Relaxed structures: AuIn2 with Sb on 6 of 14 In sites

The cell and atoms relaxed within their starting symmetry. The learned potential PET-MAD chose the sites of any additives.

The crystal (Au7In8Sb6), relaxed in r2SCAN:
{"group": "R3", "cell": {"a": 12.842, "c": 11.019}, "sites": [["Au", "3a", 0, 0, 0.5743], ["Au", "9b", 0.0467, 0.8134, 0.2374], ["Au", "9b", 0.1377, 0.4238, 0.5738], ["In", "3a", 0, 0, 0.3188], ["In", "3a", 0, 0, 0.831], ["In", "9b", 0.0452, 0.8117, 0.4936], ["In", "9b", 0.1463, 0.4332, 0.8294], ["Sb", "9b", 0.0468, 0.8092, 0.9766], ["Sb", "9b", 0.143, 0.4264, 0.3146]]}
